Relaxed crystal structures

MgNiN (P4/mmm), relaxed in r2SCAN:
{"group": "P4/mmm", "cell": {"a": 3.101, "c": 3.574}, "sites": [["Mg", "1a", 0, 0, 0], ["Ni", "1d", 0.5, 0.5, 0.5], ["N", "1c", 0.5, 0.5, 0]]}

NiAlB (Pnma), relaxed in PBE:
{"group": "Pnma", "cell": {"a": 5.576, "b": 3.357, "c": 6.438}, "sites": [["Al", "4c", 0.0198, 0.25, 0.1796], ["Ni", "4c", 0.1599, 0.25, 0.5581], ["B", "4c", 0.2872, 0.25, 0.8678]]}
